Relaxed structures from a DFT study of these cases:
- an O vacancy with added F near the interface of orthorhombic Hf0.5Zr0.5O2(100) on amorphous SiO2
- an O vacancy near the interface of orthorhombic Hf0.5Zr0.5O2(100) on amorphous SiO2

They can include metastable forms and reference structures, such as a clean host or a free molecule. Learned potentials proposed many of the starting structures, and made any amorphous part.

A periodic cell (FHf25O173Si37Zr25, charge -1), relaxed in r2SCAN:
261
Lattice="11.3069 0 0 0.0483 11.343 0 0 0 25.8547" pbc="T T T"
O 9.693 7.991 0.01
O 11.195 10.264 0.026
O 6.737 1.062 0.155
O 2.885 6.006 0.158
O 4.955 7.641 0.22
O 7.272 8.84 0.244
O 9.314 1.883 0.287
O 0.358 6.786 0.308
O 4.88 4.114 0.396
O 2.45 10.92 0.373
Zr 2.421 1.844 0.965
Zr 9.12 4.126 0.955
Hf 1.101 4.982 0.972
Hf 3.564 9.308 1.08
Zr 11.303 8.607 1.199
Zr 4.652 5.835 1.305
Zr 6.842 10.691 1.283
Hf 10.47 0.611 1.446
Hf 5.91 2.777 1.365
Hf 8.234 7.398 1.402
O 8.807 10.742 1.732
O 4.255 1.588 1.769
O 10.926 3.68 1.824
O 6.607 6.187 1.844
O 1.873 8.435 1.87
O 7.696 3.313 2.428
O 2.032 3.409 2.435
O 5.319 10.079 2.401
O 0.948 1.087 2.468
O 8.908 5.606 2.568
O 4.169 7.905 2.647
O 9.917 7.924 2.56
O 6.485 1.02 2.737
O 3.201 5.579 2.659
O 11.046 10.236 2.68
O 0.702 6.118 2.921
O 7.487 8.68 2.949
O 5.29 4.029 2.992
O 3.014 10.709 3.02
O 9.796 1.613 3.112
Zr 4.603 0.506 3.632
Zr 0.269 2.851 3.631
Zr 2.436 7.327 3.632
Zr 7.07 5.112 3.655
Zr 9.28 9.695 3.733
Hf 7.953 1.806 4.028
Hf 3.431 4.075 4.028
Hf 10.311 6.299 4.019
Hf 5.655 8.586 3.964
Hf 1.262 10.883 3.993
O 3.488 1.984 4.443
O 5.822 6.528 4.446
O 10.334 4.235 4.504
O 1.238 8.793 4.479
O 8.084 11.093 4.511
O 5.066 10.334 5.032
O 0.513 1.287 5.06
O 7.301 3.553 5.061
O 2.756 5.809 5.126
O 9.579 8.091 5.056
O 1.681 3.558 5.223
O 8.476 5.831 5.195
O 3.941 8.082 5.239
O 6.187 1.292 5.318
O 10.72 10.391 5.264
O 4.694 4.239 5.705
O 0.193 6.511 5.708
O 6.966 8.797 5.661
O 2.477 11.077 5.712
O 9.17 1.996 5.76
Zr 2.304 1.803 6.306
Zr 9.114 4.077 6.304
Zr 4.576 6.341 6.288
Zr 0.08 8.631 6.275
Zr 6.857 10.882 6.296
Hf 10.375 0.628 6.641
Hf 8.116 7.407 6.593
Hf 3.641 9.666 6.615
Hf 5.861 2.866 6.661
Hf 1.359 5.122 6.673
O 6.448 6.212 7.085
O 1.943 8.521 7.099
O 4.164 1.717 7.158
O 10.965 3.948 7.161
O 8.709 10.816 7.155
O 9.89 7.944 7.643
O 0.84 1.118 7.672
O 7.63 3.414 7.729
O 3.154 5.631 7.706
O 5.398 10.213 7.66
O 8.81 5.663 7.821
O 4.296 7.957 7.849
O 11.07 10.201 7.821
O 2.009 3.376 7.937
O 6.564 1.114 7.966
O 0.744 6.279 8.335
O 7.502 8.564 8.314
O 9.748 1.747 8.436
O 5.23 3.954 8.404
O 3.045 10.81 8.357
Zr 4.741 0.618 8.933
Zr 6.952 5.211 8.903
Zr 2.506 7.433 8.868
Zr 9.226 9.708 8.853
Zr 0.172 2.874 8.978
Hf 10.202 6.404 9.183
Hf 1.217 10.852 9.192
Hf 3.432 4.05 9.323
Hf 5.696 8.689 9.288
Hf 7.909 1.943 9.352
O 5.684 6.601 9.689
O 1.227 8.788 9.651
O 10.3 4.354 9.828
O 3.509 1.944 9.929
O 8.326 11.284 10.02
O 9.592 8.143 10.237
O 0.544 1.219 10.272
O 2.71 5.825 10.261
O 5.131 10.443 10.265
O 10.696 10.352 10.336
O 7.234 3.703 10.438
O 8.388 6.002 10.408
O 6.172 1.441 10.642
O 1.619 3.554 10.648
O 3.883 8.2 10.563
O 7.007 8.949 10.941
O 11.324 6.574 11.01
O 4.628 4.278 11.064
O 2.306 10.854 11.115
O 9.139 2.212 11.163
Zr 4.458 6.39 11.441
Zr 0.133 8.666 11.423
Zr 2.25 1.597 11.483
Zr 8.987 4.291 11.496
Hf 9.838 0.367 11.568
Zr 6.678 10.953 11.69
Hf 1.244 5.277 11.801
Hf 8.237 7.579 11.836
Hf 5.917 3.06 12.112
O 6.387 6.376 12.176
O 1.806 8.242 12.326
Hf 3.355 9.493 12.282
O 10.864 3.974 12.478
O 8.402 11.079 12.624
F 0.218 1.564 12.804
O 2.972 5.836 12.839
O 9.871 8.292 12.873
O 10.948 10.479 12.935
O 3.444 1.04 13.024
O 8.794 5.863 13.018
O 5.13 10.411 13.108
O 6.064 1.285 13.16
O 4.609 7.755 13.192
O 1.902 3.278 13.315
O 7.457 3.844 13.263
Si 0.297 3.06 13.525
O 7.275 8.324 13.532
O 4.556 3.467 13.615
Si 6.102 7.262 13.575
Si 4.768 0.527 13.807
O 0.764 5.76 13.792
Si 10.311 9.405 13.989
Si 7.822 5.199 14.156
O 2.714 9.888 14.169
Si 2.236 6.125 14.32
Si 3.193 3.539 14.417
O 6.5 6.066 14.645
O 0.276 8.828 14.794
O 11.021 2.749 14.936
Si 1.854 8.966 15.149
O 9.188 9.68 15.132
O 2.888 4.918 15.195
O 2.451 7.455 15.183
O 4.753 0.682 15.441
O 2.862 2.386 15.516
O 8.711 5.011 15.497
O 0.377 0.333 15.982
Si 11.072 1.793 16.247
Si 4.105 1.846 16.393
O 9.53 7.396 16.437
O 9.522 1.589 16.645
O 5.062 3.168 16.555
Si 9.217 8.987 16.61
Si 9.419 5.809 16.723
O 1.785 9.565 16.682
O 10.814 5.047 17.067
Si 0.561 10.513 17.139
O 7.506 3.11 17.333
O 0.555 2.66 17.355
O 7.795 9.172 17.426
O 10.453 9.722 17.388
Si 6.042 3.608 17.762
O 3.681 1.416 17.904
Si 8.699 2.203 17.889
Si 11.088 3.851 18.141
O 8.64 5.617 18.112
O 6.096 5.186 18.154
O 0.834 0.001 18.497
O 8.064 0.978 18.713
O 9.736 3.136 18.727
Si 7.088 8.939 18.895
Si 7.341 5.836 19.009
O 5.573 2.775 19.065
O 5.474 9.091 19.189
O 7.313 7.406 19.311
Si 4.268 1.87 19.366
O 0.681 4.363 19.35
O 1.313 6.929 19.699
O 7.814 9.971 19.907
Si 8.456 0.081 19.994
Si 0.331 10.97 19.972
O 0.56 9.391 20.074
O 10.084 11.282 20.078
O 4.738 0.556 20.154
O 3.305 2.677 20.408
O 7.481 5.072 20.419
Si 1.184 5.465 20.386
O 3.098 8.771 20.429
Si 1.565 8.265 20.587
Si 4.708 8.819 20.619
O 2.649 5.116 20.936
O 1.006 0.456 21.136
O 5.093 4.377 21.217
O 7.991 0.876 21.293
O 5.203 7.458 21.35
Si 3.582 3.922 21.45
Si 4.706 0.18 21.735
Si 6.6 4.628 21.698
O 0.193 5.554 21.664
O 5.099 9.956 21.71
O 1.08 7.97 22.108
O 7.242 3.267 22.259
O 3.271 0.424 22.369
Si 7.251 1.673 22.451
Si 1.701 0.668 22.568
O 5.753 1.082 22.571
O 6.526 5.787 22.829
Si 0.468 6.644 22.843
Si 5.478 7.029 22.896
O 3.388 3.682 23.043
O 1.406 2.152 23.143
O 4.104 6.667 23.647
O 10.413 6.787 23.688
O 6.177 8.231 23.745
O 1.232 10.936 23.672
O 8.109 1.409 23.796
O 1.637 6.216 23.85
Si 2.514 2.859 24.145
Si 2.846 6.948 24.671
O 3.308 1.728 24.959
O 2.682 8.48 25.149
Si 7.934 1.907 25.3
Si 10.202 6.448 25.28
Si 5.885 8.678 25.258
Si 1.144 11.103 25.266
O 1.877 3.591 25.492
O 10.697 4.803 25.528
O 7.441 3.409 25.642
O 5.212 10.104 25.633
O 0.594 1.228 25.786
O 8.648 5.902 25.806

A periodic cell (FHf25O173Si37Zr25, charge +1), relaxed in r2SCAN:
261
Lattice="11.3069 0 0 0.0483 11.343 0 0 0 25.8547" pbc="T T T"
O 11.175 10.287 0.029
O 6.727 1.081 0.147
O 2.864 6.019 0.141
O 4.937 7.672 0.226
O 9.303 1.888 0.274
O 0.336 6.786 0.299
O 7.259 8.852 0.258
O 4.876 4.125 0.39
O 2.436 10.93 0.362
Zr 2.422 1.849 0.941
Zr 9.111 4.125 0.928
Hf 1.09 4.979 0.919
Hf 3.55 9.311 1.039
Zr 11.291 8.614 1.17
Hf 5.914 2.787 1.341
Zr 4.639 5.853 1.271
Zr 6.831 10.71 1.258
Hf 10.465 0.621 1.424
Hf 8.23 7.407 1.388
O 8.796 10.748 1.736
O 4.255 1.607 1.771
O 10.916 3.701 1.817
O 6.59 6.208 1.847
O 1.859 8.456 1.87
O 7.689 3.334 2.415
O 2.031 3.426 2.435
O 5.324 10.101 2.398
O 0.936 1.104 2.454
O 9.914 7.939 2.547
O 8.894 5.622 2.582
O 6.49 1.037 2.735
O 3.212 5.602 2.651
O 4.159 7.937 2.657
O 11.042 10.245 2.679
O 0.703 6.142 2.931
O 5.292 4.038 2.999
O 7.488 8.678 2.97
O 3.013 10.744 3.02
O 9.789 1.634 3.103
Zr 4.602 0.525 3.604
Zr 0.266 2.871 3.602
Zr 7.058 5.131 3.635
Zr 2.419 7.343 3.603
Zr 9.267 9.712 3.705
Hf 5.65 8.606 3.949
Hf 7.955 1.83 4.002
Hf 3.434 4.098 4.005
Hf 10.307 6.318 4.003
Hf 1.26 10.902 3.968
O 3.498 2.005 4.455
O 10.335 4.258 4.512
O 5.827 6.546 4.468
O 1.251 8.814 4.497
O 8.095 11.118 4.52
O 0.513 1.301 5.027
O 5.07 10.355 5.024
O 7.304 3.573 5.053
O 2.76 5.832 5.115
O 9.576 8.11 5.051
O 1.679 3.579 5.229
O 8.469 5.85 5.229
O 6.179 1.315 5.327
O 3.952 8.101 5.272
O 10.715 10.402 5.265
O 4.695 4.271 5.717
O 0.188 6.543 5.72
O 6.967 8.83 5.677
O 2.481 11.102 5.716
O 9.172 2.037 5.756
Zr 2.32 1.824 6.269
Zr 9.118 4.104 6.287
Zr 4.58 6.362 6.274
Zr 0.08 8.654 6.256
Zr 6.855 10.908 6.279
Hf 10.374 0.649 6.59
Hf 5.883 2.897 6.642
Hf 1.377 5.16 6.648
Hf 8.123 7.451 6.583
Hf 3.661 9.702 6.605
O 6.433 6.263 7.132
O 1.934 8.575 7.129
O 4.144 1.785 7.202
O 10.954 4.01 7.177
O 8.684 10.861 7.169
O 0.827 1.158 7.597
O 9.888 7.992 7.642
O 7.64 3.463 7.722
O 3.156 5.677 7.684
O 5.406 10.259 7.655
O 11.049 10.246 7.829
O 2.008 3.41 7.922
O 8.795 5.713 7.868
O 4.279 8.012 7.896
O 6.54 1.183 7.973
O 7.506 8.589 8.348
O 9.772 1.788 8.425
O 5.283 3.971 8.431
O 0.762 6.306 8.358
O 3.065 10.844 8.379
Zr 0.191 2.889 8.922
Zr 6.956 5.262 8.923
Zr 2.497 7.486 8.868
Zr 9.219 9.786 8.882
Zr 4.747 0.658 8.958
Hf 1.221 10.88 9.149
Hf 10.201 6.503 9.175
Hf 7.932 1.959 9.334
Hf 3.481 4.016 9.301
Hf 5.703 8.717 9.312
O 5.682 6.626 9.741
O 1.219 8.829 9.667
O 10.484 4.451 9.92
O 3.544 1.967 10.026
O 8.29 11.316 9.987
O 0.649 1.258 10.129
O 2.754 5.819 10.209
O 9.574 8.215 10.241
O 5.155 10.482 10.254
O 7.338 3.741 10.417
O 8.447 5.998 10.425
O 10.702 10.458 10.365
O 6.209 1.488 10.622
O 1.653 3.522 10.56
O 3.875 8.209 10.635
O 11.321 6.668 11.015
O 6.993 8.959 10.988
O 9.213 2.275 11.137
O 4.641 4.309 11.075
O 2.248 10.892 11.164
Zr 9.096 4.318 11.522
Hf 1.21 5.231 11.506
Zr 4.429 6.393 11.502
Zr 0.1 8.77 11.454
Zr 2.162 1.602 11.582
Hf 9.961 0.468 11.683
Zr 6.719 10.98 11.691
Hf 8.207 7.577 11.869
Hf 5.983 3.055 12.08
O 6.378 6.322 12.185
Hf 3.303 9.555 12.337
O 1.75 8.353 12.354
F 0.281 1.481 12.573
O 10.988 4.175 12.562
O 8.442 11.153 12.605
O 2.579 5.943 12.823
O 9.854 8.257 12.885
O 3.445 1 13.027
O 8.818 5.826 13.026
O 10.933 10.42 12.977
O 6.068 1.262 13.119
O 5.146 10.378 13.109
O 7.557 3.779 13.233
O 4.569 7.558 13.312
O 1.967 3.375 13.357
O 4.648 3.416 13.537
Si 6.103 7.137 13.636
O 7.246 8.234 13.575
Si 4.788 0.501 13.809
Si 0.459 3.857 13.947
Si 10.28 9.355 14.033
Si 7.888 5.114 14.184
O 2.719 9.846 14.241
Si 3.323 3.534 14.387
Si 2.262 6.055 14.464
O 0.771 5.334 14.56
O 6.546 5.932 14.666
O 11.072 2.727 14.79
O 0.247 8.77 14.819
O 3.278 4.985 15.103
O 9.134 9.632 15.133
Si 1.81 8.957 15.22
O 2.364 7.423 15.251
O 4.77 0.673 15.432
O 2.94 2.434 15.508
O 8.812 4.958 15.499
O 0.347 0.33 15.939
Si 11.09 1.826 16.139
Si 4.144 1.837 16.411
O 9.536 1.674 16.537
O 9.501 7.373 16.459
O 5.138 3.122 16.579
Si 9.165 8.964 16.63
O 1.713 9.584 16.729
Si 9.436 5.788 16.772
O 10.84 5.067 17.139
Si 0.48 10.555 17.145
O 0.6 2.693 17.236
O 7.551 3.08 17.417
O 7.742 9.143 17.425
O 10.387 9.738 17.38
Si 6.079 3.557 17.825
O 3.674 1.406 17.903
Si 8.776 2.164 17.872
Si 11.152 3.814 18.137
O 8.62 5.565 18.125
O 6.094 5.132 18.221
O 0.677 0.09 18.486
O 8.239 0.867 18.647
O 9.827 3.065 18.727
Si 7.064 8.909 18.908
O 5.594 2.69 19.098
Si 7.343 5.807 19.05
O 5.454 9.046 19.194
O 0.767 4.287 19.347
O 7.323 7.381 19.319
Si 4.256 1.83 19.382
O 1.308 6.882 19.671
O 0.65 9.386 19.945
O 7.781 9.952 19.912
Si 8.48 0.032 20.005
Si 0.321 10.95 19.981
O 4.672 0.494 20.16
O 10.078 11.145 20.273
O 3.313 2.666 20.418
Si 1.207 5.425 20.376
O 7.512 5.067 20.471
Si 1.563 8.228 20.542
O 3.109 8.693 20.46
Si 4.712 8.773 20.633
O 2.671 5.12 20.954
O 1.06 0.427 21.109
O 7.945 0.925 21.213
O 5.115 4.365 21.213
Si 3.603 3.918 21.446
O 5.239 7.421 21.357
O 0.198 5.517 21.645
Si 4.697 0.135 21.745
Si 6.61 4.616 21.732
O 5.098 9.913 21.724
O 1 7.973 22.047
O 7.233 3.255 22.311
O 3.282 0.381 22.426
Si 7.239 1.656 22.43
Si 1.711 0.646 22.556
O 5.75 1.05 22.56
Si 0.435 6.64 22.799
O 6.515 5.757 22.88
Si 5.487 7.012 22.907
O 3.409 3.683 23.044
O 1.423 2.134 23.133
O 4.098 6.69 23.655
O 10.386 6.771 23.663
O 1.201 10.931 23.663
O 8.104 1.367 23.777
O 1.61 6.252 23.825
O 6.192 8.216 23.755
Si 2.525 2.854 24.122
Si 2.822 6.961 24.645
O 3.319 1.74 24.968
O 2.656 8.49 25.152
Si 5.883 8.69 25.248
Si 1.127 11.114 25.249
Si 7.93 1.905 25.265
Si 10.185 6.451 25.252
O 1.872 3.592 25.472
O 10.683 4.801 25.504
O 7.441 3.411 25.619
O 5.209 10.118 25.621
O 0.589 1.241 25.778
O 8.639 5.907 25.811
O 9.68 7.997 25.844

A periodic cell (FHf25O173Si37Zr25, charge +1), relaxed in r2SCAN:
261
Lattice="11.3069 0 0 0.0483 11.343 0 0 0 25.8547" pbc="T T T"
O 9.678 7.987 0.003
O 11.176 10.273 0.034
O 6.724 1.064 0.165
O 2.867 6.004 0.164
O 4.941 7.645 0.219
O 9.298 1.881 0.296
O 0.332 6.772 0.318
O 7.258 8.834 0.25
O 4.862 4.102 0.413
O 2.437 10.912 0.373
Zr 2.42 1.838 0.95
Zr 9.108 4.116 0.945
Hf 1.084 4.965 0.935
Hf 3.548 9.283 1.034
Zr 11.288 8.604 1.181
Zr 4.639 5.835 1.288
Zr 6.827 10.685 1.268
Hf 10.461 0.607 1.437
Hf 5.908 2.769 1.365
Hf 8.226 7.394 1.394
O 8.794 10.734 1.743
O 4.248 1.585 1.784
O 10.913 3.682 1.832
O 6.592 6.186 1.856
O 1.857 8.439 1.877
O 7.689 3.315 2.437
O 2.027 3.409 2.448
O 5.313 10.085 2.403
O 0.933 1.088 2.473
O 8.895 5.604 2.584
O 4.16 7.913 2.646
O 9.909 7.922 2.556
O 3.216 5.582 2.673
O 11.038 10.23 2.687
O 6.485 1.017 2.75
O 0.703 6.119 2.94
O 5.289 4.013 3.019
O 7.48 8.671 2.963
O 3.004 10.723 3.046
O 9.787 1.611 3.122
Zr 4.592 0.506 3.617
Zr 0.263 2.85 3.617
Zr 7.057 5.109 3.646
Zr 2.421 7.326 3.608
Zr 9.267 9.694 3.713
Hf 5.642 8.59 3.949
Hf 7.949 1.809 4.019
Hf 3.426 4.074 4.021
Hf 10.305 6.297 4.007
Hf 1.251 10.886 3.984
O 3.487 1.98 4.473
O 10.33 4.234 4.523
O 5.816 6.528 4.468
O 1.238 8.791 4.498
O 8.088 11.095 4.53
O 5.062 10.334 5.034
O 0.506 1.285 5.061
O 7.297 3.552 5.071
O 2.749 5.812 5.134
O 9.572 8.088 5.054
O 1.677 3.553 5.247
O 8.465 5.826 5.218
O 6.179 1.291 5.343
O 3.937 8.083 5.253
O 10.705 10.386 5.276
O 4.686 4.249 5.724
O 0.174 6.512 5.728
O 6.961 8.807 5.671
O 2.458 11.078 5.737
O 9.164 2.007 5.778
Zr 2.305 1.799 6.296
Zr 9.114 4.08 6.294
Zr 4.573 6.348 6.271
Zr 0.081 8.629 6.261
Zr 6.858 10.881 6.279
Hf 10.375 0.632 6.619
Hf 8.123 7.422 6.575
Hf 3.645 9.675 6.605
Hf 5.866 2.879 6.655
Hf 1.362 5.134 6.662
O 6.431 6.229 7.107
O 1.932 8.533 7.123
O 4.144 1.736 7.195
O 10.951 3.964 7.185
O 8.685 10.837 7.187
O 9.889 7.959 7.644
O 0.824 1.136 7.659
O 7.63 3.429 7.735
O 3.152 5.648 7.71
O 5.399 10.234 7.66
O 8.785 5.688 7.842
O 11.059 10.213 7.826
O 4.281 7.978 7.862
O 6.547 1.144 7.99
O 1.995 3.389 7.96
O 7.511 8.565 8.325
O 5.249 3.951 8.427
O 0.752 6.266 8.359
O 3.053 10.812 8.385
O 9.767 1.748 8.464
Zr 4.756 0.624 8.94
Zr 6.943 5.23 8.905
Zr 2.503 7.449 8.879
Zr 9.237 9.72 8.861
Zr 0.172 2.887 8.974
Hf 10.204 6.426 9.178
Hf 1.211 10.856 9.176
Hf 3.434 4.078 9.324
Hf 5.699 8.698 9.283
Hf 7.918 1.948 9.352
O 5.684 6.606 9.687
O 1.219 8.793 9.66
O 10.309 4.365 9.843
O 3.545 1.968 9.987
O 8.333 11.292 10.032
O 0.605 1.235 10.233
O 9.598 8.157 10.235
O 2.724 5.838 10.263
O 10.707 10.373 10.347
O 5.142 10.457 10.256
O 7.294 3.711 10.423
O 8.398 5.991 10.404
O 6.181 1.455 10.636
O 1.623 3.557 10.649
O 3.886 8.204 10.557
O 7.003 8.953 10.943
O 11.303 6.569 11.027
O 4.649 4.293 11.06
O 2.285 10.867 11.141
O 9.144 2.219 11.194
Zr 0.127 8.68 11.447
Zr 2.271 1.59 11.479
Zr 9.016 4.308 11.507
Zr 4.46 6.407 11.461
Hf 9.826 0.363 11.601
Zr 6.677 10.955 11.695
Hf 1.242 5.287 11.818
Hf 8.229 7.584 11.844
Hf 5.912 3.056 12.122
O 6.389 6.388 12.169
O 1.811 8.232 12.304
Hf 3.351 9.495 12.316
O 10.871 3.969 12.483
O 8.398 11.057 12.634
F 0.224 1.55 12.756
O 2.983 5.826 12.839
O 9.87 8.271 12.874
O 10.941 10.448 12.939
O 3.469 1.028 12.998
O 8.795 5.836 13.005
O 5.141 10.401 13.108
O 6.073 1.277 13.153
O 7.46 3.836 13.235
O 4.612 7.752 13.197
O 1.905 3.243 13.3
Si 0.297 3.033 13.525
O 7.283 8.313 13.537
O 4.546 3.442 13.591
Si 6.107 7.255 13.587
Si 4.784 0.517 13.816
O 0.78 5.746 13.792
Si 10.31 9.375 14.012
Si 7.823 5.178 14.162
O 2.704 9.872 14.173
Si 2.251 6.105 14.333
Si 3.193 3.505 14.423
O 6.497 6.043 14.632
O 0.288 8.781 14.776
O 11.007 2.691 14.913
O 9.189 9.656 15.14
O 2.895 4.887 15.19
O 2.476 7.44 15.179
Si 1.854 8.942 15.17
O 4.757 0.665 15.438
O 2.861 2.343 15.501
O 8.714 4.985 15.488
O 0.361 0.296 15.983
Si 11.053 1.756 16.25
Si 4.1 1.822 16.405
O 9.516 7.371 16.419
O 5.046 3.151 16.547
O 9.502 1.56 16.637
Si 9.206 8.959 16.625
Si 9.414 5.787 16.729
O 1.779 9.541 16.689
O 10.809 5.024 17.057
Si 0.551 10.488 17.154
O 0.543 2.638 17.336
O 7.491 3.087 17.317
O 7.784 9.148 17.427
O 10.453 9.683 17.392
Si 6.031 3.591 17.76
O 3.67 1.388 17.906
Si 8.68 2.18 17.884
Si 11.079 3.826 18.135
O 6.087 5.168 18.147
O 8.627 5.594 18.107
O 0.877 11.322 18.502
O 8.043 0.962 18.712
O 9.725 3.114 18.712
Si 7.075 8.919 18.901
Si 7.329 5.817 19.01
O 5.558 2.754 19.057
O 5.462 9.073 19.188
O 0.672 4.339 19.342
O 7.304 7.385 19.311
Si 4.257 1.848 19.371
O 1.289 6.911 19.695
O 7.805 9.953 19.906
Si 8.442 0.064 19.993
Si 0.316 10.952 19.977
O 0.54 9.374 20.087
O 10.071 11.275 20.068
O 4.73 0.539 20.162
O 3.29 2.658 20.406
O 7.471 5.05 20.417
Si 1.168 5.445 20.378
O 3.082 8.754 20.42
Si 1.551 8.245 20.583
Si 4.691 8.8 20.614
O 2.632 5.102 20.936
O 0.994 0.443 21.135
O 5.081 4.361 21.205
O 7.98 0.856 21.296
O 5.183 7.437 21.346
Si 3.57 3.909 21.438
Si 4.696 0.157 21.741
Si 6.586 4.607 21.694
O 0.177 5.529 21.66
O 5.08 9.931 21.714
O 1.084 7.941 22.111
O 7.222 3.247 22.264
O 3.263 0.407 22.382
Si 7.237 1.653 22.448
Si 1.692 0.651 22.561
O 5.744 1.052 22.584
O 6.505 5.763 22.831
Si 0.452 6.621 22.831
Si 5.465 7.008 22.886
O 3.384 3.672 23.038
O 1.399 2.132 23.152
O 4.09 6.661 23.653
O 10.399 6.774 23.683
O 6.172 8.207 23.741
O 1.217 10.923 23.673
O 8.098 1.397 23.799
O 1.608 6.189 23.863
Si 2.511 2.848 24.13
Si 2.823 6.928 24.657
O 3.308 1.728 24.968
O 2.654 8.461 25.153
Si 5.88 8.67 25.242
Si 7.922 1.902 25.294
Si 10.185 6.441 25.268
Si 1.13 11.101 25.26
O 1.87 3.58 25.486
O 10.679 4.789 25.52
O 5.205 10.096 25.625
O 7.427 3.404 25.652
O 0.588 1.226 25.793
O 8.636 5.896 25.816
